Relaxed crystal structures

LaNbO (P4/nmm), relaxed in r2SCAN:
{"group": "P4/nmm", "origin": 2, "cell": {"a": 3.605, "c": 8.361}, "sites": [["La", "2c", 0.25, 0.25, 0.1628], ["Nb", "2c", 0.25, 0.25, 0.5666], ["O", "2c", 0.25, 0.25, 0.8377]]}

LaNbO (P4/nmm), relaxed in r2SCAN:
{"group": "P4/nmm", "origin": 2, "cell": {"a": 3.566, "c": 107.317}, "sites": [["La", "2c", 0.25, 0.25, 0.3039], ["La", "2c", 0.25, 0.25, 0.2542], ["La", "2c", 0.25, 0.25, 0.2059], ["La", "2c", 0.25, 0.25, 0.1579], ["La", "2c", 0.25, 0.25, 0.1092], ["La", "2c", 0.25, 0.25, 0.0606], ["La", "2c", 0.25, 0.25, 0.0122], ["La", "2c", 0.25, 0.25, 0.9636], ["La", "2c", 0.25, 0.25, 0.9151], ["La", "2c", 0.25, 0.25, 0.8669], ["La", "2c", 0.25, 0.25, 0.8181], ["La", "2c", 0.25, 0.25, 0.7691], ["La", "2c", 0.25, 0.25, 0.7205], ["O", "2c", 0.25, 0.25, 0.6965], ["O", "2c", 0.25, 0.25, 0.7446], ["O", "2c", 0.25, 0.25, 0.7935], ["O", "2c", 0.25, 0.25, 0.8426], ["O", "2c", 0.25, 0.25, 0.891], ["O", "2c", 0.25, 0.25, 0.9393], ["O", "2c", 0.25, 0.25, 0.988], ["O", "2c", 0.25, 0.25, 0.0364], ["O", "2c", 0.25, 0.25, 0.0849], ["O", "2c", 0.25, 0.25, 0.1336], ["O", "2c", 0.25, 0.25, 0.1819], ["O", "2c", 0.25, 0.25, 0.2299], ["O", "2c", 0.25, 0.25, 0.2785], ["Nb", "2c", 0.25, 0.25, 0.6757], ["Nb", "2c", 0.25, 0.25, 0.6483], ["Nb", "2c", 0.25, 0.25, 0.6202], ["Nb", "2c", 0.25, 0.25, 0.5919], ["Nb", "2c", 0.25, 0.25, 0.5636], ["Nb", "2c", 0.25, 0.25, 0.5353], ["Nb", "2c", 0.25, 0.25, 0.5071], ["Nb", "2c", 0.25, 0.25, 0.4788], ["Nb", "2c", 0.25, 0.25, 0.4505], ["Nb", "2c", 0.25, 0.25, 0.4223], ["Nb", "2c", 0.25, 0.25, 0.3941], ["Nb", "2c", 0.25, 0.25, 0.3657], ["Nb", "2c", 0.25, 0.25, 0.337]]}

LaNbO (P4/nmm), relaxed in r2SCAN:
{"group": "P4/nmm", "origin": 2, "cell": {"a": 3.94, "c": 8.956}, "sites": [["La", "2c", 0.25, 0.25, 0.1423], ["Nb", "2b", 0.75, 0.25, 0.5], ["O", "2a", 0.75, 0.25, 0]]}

LaNbO (Pmmn), relaxed in r2SCAN:
{"group": "Pmmn", "origin": 2, "cell": {"a": 3.543, "b": 5.06, "c": 76.38}, "sites": [["La", "2a", 0.25, 0.25, 0.3038], ["La", "2a", 0.25, 0.25, 0.255], ["La", "2a", 0.25, 0.25, 0.2068], ["La", "2a", 0.25, 0.25, 0.1581], ["La", "2a", 0.25, 0.25, 0.1095], ["La", "2a", 0.25, 0.25, 0.0608], ["La", "2a", 0.25, 0.25, 0.0122], ["La", "2a", 0.25, 0.25, 0.9635], ["La", "2a", 0.25, 0.25, 0.9148], ["La", "2a", 0.25, 0.25, 0.8663], ["La", "2a", 0.25, 0.25, 0.8175], ["La", "2a", 0.25, 0.25, 0.7688], ["La", "2a", 0.25, 0.25, 0.7197], ["O", "2b", 0.25, 0.75, 0.3037], ["O", "2b", 0.25, 0.75, 0.256], ["O", "2b", 0.25, 0.75, 0.2068], ["O", "2b", 0.25, 0.75, 0.1581], ["O", "2b", 0.25, 0.75, 0.1094], ["O", "2b", 0.25, 0.75, 0.0609], ["O", "2b", 0.25, 0.75, 0.0121], ["O", "2b", 0.25, 0.75, 0.9635], ["O", "2b", 0.25, 0.75, 0.9149], ["O", "2b", 0.25, 0.75, 0.8662], ["O", "2b", 0.25, 0.75, 0.8176], ["O", "2b", 0.25, 0.75, 0.7691], ["O", "2b", 0.25, 0.75, 0.721], ["Nb", "2b", 0.25, 0.75, 0.3314], ["Nb", "2a", 0.25, 0.25, 0.362], ["Nb", "2b", 0.25, 0.75, 0.3893], ["Nb", "2a", 0.25, 0.25, 0.4172], ["Nb", "2b", 0.25, 0.75, 0.4447], ["Nb", "2a", 0.25, 0.25, 0.4724], ["Nb", "2b", 0.25, 0.75, 0.5], ["Nb", "2a", 0.25, 0.25, 0.5277], ["Nb", "2b", 0.25, 0.75, 0.5551], ["Nb", "2a", 0.25, 0.25, 0.583], ["Nb", "2b", 0.25, 0.75, 0.6103], ["Nb", "2a", 0.25, 0.25, 0.6391], ["Nb", "2b", 0.25, 0.75, 0.663]]}

LaNbO (P21/m), relaxed in r2SCAN:
{"group": "P2_1/m", "cell": {"a": 7.369, "b": 3.518, "c": 49.194, "beta": 88.52}, "sites": [["La", "2e", 0.1201, 0.25, 0.0272], ["La", "2e", 0.6206, 0.25, 0.027], ["La", "2e", 0.3611, 0.75, 0.0786], ["La", "2e", 0.8622, 0.75, 0.0785], ["La", "2e", 0.1021, 0.25, 0.1322], ["La", "2e", 0.603, 0.25, 0.1314], ["La", "2e", 0.3424, 0.75, 0.1848], ["La", "2e", 0.8447, 0.75, 0.1849], ["La", "2e", 0.0808, 0.25, 0.2378], ["La", "2e", 0.5888, 0.25, 0.2352], ["La", "2e", 0.3347, 0.75, 0.29], ["La", "2e", 0.8125, 0.75, 0.2965], ["O", "2e", 0.3712, 0.75, 0.0254], ["O", "2e", 0.8703, 0.75, 0.0253], ["O", "2e", 0.1114, 0.25, 0.0799], ["O", "2e", 0.6114, 0.25, 0.0793], ["O", "2e", 0.3534, 0.75, 0.1317], ["O", "2e", 0.8518, 0.75, 0.1316], ["O", "2e", 0.0954, 0.25, 0.185], ["O", "2e", 0.5921, 0.25, 0.1825], ["O", "2e", 0.3326, 0.75, 0.2377], ["O", "2e", 0.836, 0.75, 0.2397], ["O", "2e", 0.0707, 0.25, 0.2913], ["O", "2e", 0.5875, 0.25, 0.2835], ["Nb", "2e", 0.0853, 0.25, 0.3369], ["Nb", "2e", 0.3509, 0.75, 0.3527], ["Nb", "2e", 0.6396, 0.25, 0.3622], ["Nb", "2e", 0.9357, 0.75, 0.3752], ["Nb", "2e", 0.2416, 0.25, 0.3939], ["Nb", "2e", 0.5501, 0.75, 0.4067], ["Nb", "2e", 0.8439, 0.25, 0.4198], ["Nb", "2e", 0.1425, 0.75, 0.4356], ["Nb", "2e", 0.4493, 0.25, 0.45], ["Nb", "2e", 0.7495, 0.75, 0.4641], ["Nb", "2e", 0.048, 0.25, 0.4779], ["Nb", "2e", 0.3488, 0.75, 0.4925]]}

LaNbO (P21/m), relaxed in r2SCAN:
{"group": "P2_1/m", "cell": {"a": 5.196, "b": 5.069, "c": 52.005, "beta": 91.65}, "sites": [["La", "2e", 0.25, 0.25, 0], ["La", "2e", 0.7644, 0.25, 0.05], ["La", "2e", 0.2644, 0.75, 0.05], ["La", "2e", 0.2786, 0.25, 0.0987], ["La", "2e", 0.7783, 0.75, 0.0987], ["La", "2e", 0.7933, 0.25, 0.1497], ["La", "2e", 0.2933, 0.75, 0.1497], ["La", "2e", 0.3068, 0.25, 0.1979], ["La", "2e", 0.8073, 0.75, 0.198], ["La", "2e", 0.8208, 0.25, 0.2482], ["La", "2e", 0.321, 0.75, 0.2487], ["La", "2e", 0.3489, 0.25, 0.2983], ["La", "2e", 0.8202, 0.75, 0.2999], ["O", "2e", 0.75, 0.25, 0], ["O", "2e", 0.2641, 0.25, 0.0492], ["O", "2e", 0.7643, 0.75, 0.0492], ["O", "2e", 0.7792, 0.25, 0.1001], ["O", "2e", 0.2787, 0.75, 0.1002], ["O", "2e", 0.2928, 0.25, 0.1479], ["O", "2e", 0.7927, 0.75, 0.148], ["O", "2e", 0.8067, 0.25, 0.1994], ["O", "2e", 0.3083, 0.75, 0.1997], ["O", "2e", 0.3176, 0.25, 0.2476], ["O", "2e", 0.8244, 0.75, 0.2481], ["O", "2e", 0.8521, 0.25, 0.297], ["O", "2e", 0.325, 0.75, 0.2993], ["Nb", "2e", 0.9323, 0.25, 0.3382], ["Nb", "2e", 0.2742, 0.75, 0.3434], ["Nb", "2e", 0.5127, 0.25, 0.362], ["Nb", "2e", 0.8243, 0.75, 0.3714], ["Nb", "2e", 0.096, 0.25, 0.3883], ["Nb", "2e", 0.3862, 0.75, 0.3997], ["Nb", "2e", 0.6622, 0.25, 0.4142], ["Nb", "2e", 0.9466, 0.75, 0.4266], ["Nb", "2e", 0.228, 0.25, 0.44], ["Nb", "2e", 0.5127, 0.75, 0.4533], ["Nb", "2e", 0.7942, 0.25, 0.4669], ["Nb", "2e", 0.0753, 0.75, 0.4802], ["Nb", "2e", 0.3592, 0.25, 0.4936]]}

LaNbO (P-1), relaxed in r2SCAN:
{"group": "P-1", "cell": {"a": 5.214, "b": 5.222, "c": 50.621, "alpha": 92.69, "beta": 87.78, "gamma": 89.22}, "sites": [["La", "2i", 0.2501, 0.2494, 0], ["La", "2i", 0.7302, 0.2732, 0.0507], ["La", "2i", 0.2306, 0.7733, 0.0507], ["La", "2i", 0.2112, 0.2964, 0.1009], ["La", "2i", 0.7109, 0.7961, 0.1009], ["La", "2i", 0.6911, 0.32, 0.1524], ["La", "2i", 0.191, 0.8199, 0.1525], ["La", "2i", 0.172, 0.3429, 0.2019], ["La", "2i", 0.6716, 0.8421, 0.2018], ["La", "2i", 0.6526, 0.3644, 0.2533], ["La", "2i", 0.152, 0.8668, 0.2537], ["La", "2i", 0.1401, 0.3673, 0.3058], ["La", "2i", 0.6347, 0.9083, 0.3037], ["O", "2i", 0.7502, 0.2506, 0], ["O", "2i", 0.2303, 0.2734, 0.0504], ["O", "2i", 0.7307, 0.7729, 0.0504], ["O", "2i", 0.7108, 0.2965, 0.1018], ["O", "2i", 0.2106, 0.7968, 0.1018], ["O", "2i", 0.1915, 0.3188, 0.1511], ["O", "2i", 0.6918, 0.8198, 0.151], ["O", "2i", 0.6714, 0.343, 0.2033], ["O", "2i", 0.1713, 0.8435, 0.2036], ["O", "2i", 0.1516, 0.3718, 0.253], ["O", "2i", 0.6513, 0.8593, 0.2522], ["O", "2i", 0.6373, 0.406, 0.3027], ["O", "2i", 0.1288, 0.8698, 0.305], ["Nb", "2i", 0.6318, 0.5052, 0.3448], ["Nb", "2i", 0.0969, 0.8088, 0.3485], ["Nb", "2i", 0.5215, 1.02, 0.3683], ["Nb", "2i", 0.9606, 0.263, 0.3776], ["Nb", "2i", 0.3746, 0.5076, 0.3935], ["Nb", "2i", 0.8094, 0.7302, 0.4039], ["Nb", "2i", 0.2287, 0.9698, 0.4175], ["Nb", "2i", 0.6583, 0.2003, 0.4299], ["Nb", "2i", 0.0847, 0.4404, 0.4426], ["Nb", "2i", 0.5111, 0.6741, 0.4556], ["Nb", "2i", 0.9351, 0.9111, 0.4681], ["Nb", "2i", 0.3619, 0.1468, 0.4811], ["Nb", "2i", 0.7883, 0.3796, 0.4936]]}

LaNbO (P21/m), relaxed in r2SCAN:
{"group": "P2_1/m", "cell": {"a": 5.206, "b": 5.052, "c": 52.657, "beta": 91.12}, "sites": [["La", "2e", 0.25, 0.25, 0], ["La", "2e", 0.7598, 0.25, 0.0494], ["La", "2e", 0.2596, 0.75, 0.0494], ["La", "2e", 0.269, 0.25, 0.0975], ["La", "2e", 0.7691, 0.75, 0.0974], ["La", "2e", 0.779, 0.25, 0.148], ["La", "2e", 0.279, 0.75, 0.1479], ["La", "2e", 0.288, 0.25, 0.1957], ["La", "2e", 0.7883, 0.75, 0.1957], ["La", "2e", 0.7987, 0.25, 0.2457], ["La", "2e", 0.2976, 0.75, 0.2447], ["La", "2e", 0.317, 0.25, 0.3002], ["La", "2e", 0.8083, 0.75, 0.296], ["O", "2e", 0.75, 0.25, 0.0001], ["O", "2e", 0.2596, 0.25, 0.0486], ["O", "2e", 0.7594, 0.75, 0.0485], ["O", "2e", 0.7694, 0.25, 0.099], ["O", "2e", 0.2693, 0.75, 0.0989], ["O", "2e", 0.2786, 0.25, 0.1462], ["O", "2e", 0.7785, 0.75, 0.1461], ["O", "2e", 0.7882, 0.25, 0.1971], ["O", "2e", 0.2886, 0.75, 0.1963], ["O", "2e", 0.2976, 0.25, 0.2465], ["O", "2e", 0.7985, 0.75, 0.2456], ["O", "2e", 0.8126, 0.25, 0.2956], ["O", "2e", 0.3054, 0.75, 0.2894], ["Nb", "2e", 0.8422, 0.25, 0.3373], ["Nb", "2e", 0.1213, 0.75, 0.3505], ["Nb", "2e", 0.3374, 0.25, 0.3719], ["Nb", "2e", 0.637, 0.75, 0.3597], ["Nb", "2e", 0.8406, 0.25, 0.3879], ["Nb", "2e", 0.1046, 0.75, 0.4015], ["Nb", "2e", 0.3489, 0.25, 0.4277], ["Nb", "2e", 0.6069, 0.75, 0.4128], ["Nb", "2e", 0.8541, 0.25, 0.4394], ["Nb", "2e", 0.1284, 0.75, 0.4545], ["Nb", "2e", 0.3656, 0.25, 0.4813], ["Nb", "2e", 0.6277, 0.75, 0.4655], ["Nb", "2e", 0.868, 0.25, 0.492]]}

LaNbO (P4/nmm), relaxed in r2SCAN:
{"group": "P4/nmm", "origin": 2, "cell": {"a": 3.566, "c": 66.169}, "sites": [["La", "2c", 0.25, 0.25, 0.0192], ["La", "2c", 0.25, 0.25, 0.0982], ["La", "2c", 0.25, 0.25, 0.1778], ["La", "2c", 0.25, 0.25, 0.2568], ["La", "2c", 0.25, 0.25, 0.7037], ["La", "2c", 0.25, 0.25, 0.7843], ["La", "2c", 0.25, 0.25, 0.8624], ["La", "2c", 0.25, 0.25, 0.9405], ["Nb", "2c", 0.25, 0.25, 0.3295], ["Nb", "2c", 0.25, 0.25, 0.3739], ["Nb", "2c", 0.25, 0.25, 0.4196], ["Nb", "2c", 0.25, 0.25, 0.4656], ["Nb", "2c", 0.25, 0.25, 0.5115], ["Nb", "2c", 0.25, 0.25, 0.5573], ["Nb", "2c", 0.25, 0.25, 0.6033], ["Nb", "2c", 0.25, 0.25, 0.65], ["O", "2c", 0.25, 0.25, 0.0585], ["O", "2c", 0.25, 0.25, 0.1381], ["O", "2c", 0.25, 0.25, 0.2178], ["O", "2c", 0.25, 0.25, 0.2958], ["O", "2c", 0.25, 0.25, 0.745], ["O", "2c", 0.25, 0.25, 0.8237], ["O", "2c", 0.25, 0.25, 0.9014], ["O", "2c", 0.25, 0.25, 0.9796]]}
